Relaxed structures: P21/m ZrSe3(001) on I-42d ZnGeP2(110)

2 cells of ZrSe3(001) on 1 of ZnGeP2(110), with [1-10] along [1-11]; the film is strained by +2.1% and −1.4% in the plane and +0.1% along its normal. The learned potential PET-MAD placed the film on the substrate, for up to three pairs of terminations. DFT then relaxed up to 6 Å on each side of the interface, with the rest of the substrate held and the rest of the film rigid, and the same atoms of each slab alone.

The strained slab of P21/m ZrSe3(001) alone (36 Se and 12 Zr atoms), relaxed in r2SCAN+rVV10:
48
Lattice="6.5786 0 0 -2.093 6.2368 0 0 0 38.4" pbc="T T F"
Se 4.493 1.445 6.625
Se 2.591 2.816 6.63
Se 0.158 4.563 6.625
Se -1.744 5.935 6.63
Zr 2.422 0.57 8.239
Zr 4.665 3.688 8.239
Se 0.254 2.13 9.239
Se 2.497 5.248 9.239
Se 3.545 2.129 10.21
Se -0.791 5.247 10.211
Zr 5.712 0.57 11.206
Zr 1.376 3.689 11.206
Se 1.152 1.37 12.819
Se 3.395 4.488 12.819
Se -0.63 2.876 12.852
Se 1.613 5.994 12.852
Se 5.988 0.477 16.104
Se 3.443 2.099 16.069
Se 1.652 3.595 16.104
Se -0.892 5.217 16.069
Zr 1.436 1.287 17.716
Zr 3.678 4.406 17.716
Se -0.735 2.843 18.71
Se 1.507 5.961 18.71
Se 2.56 2.841 19.688
Se -1.776 5.959 19.688
Zr 4.724 1.28 20.683
Zr 0.389 4.399 20.683
Se 2.718 0.467 22.329
Se 0.165 2.08 22.297
Se 4.961 3.586 22.329
Se 2.408 5.199 22.297
Se 2.456 2.809 25.547
Se -1.88 5.927 25.547
Se 5.001 1.187 25.581
Se 0.665 4.306 25.581
Zr 0.448 1.998 27.193
Zr 2.691 5.116 27.193
Se 2.614 0.435 28.2
Se 4.857 3.554 28.2
Se 5.905 0.437 29.152
Se 1.569 3.555 29.152
Zr 3.735 1.997 30.172
Zr -0.601 5.116 30.172
Se 1.659 1.117 31.78
Se -0.776 2.875 31.786
Se 3.902 4.235 31.78
Se 1.466 5.993 31.786
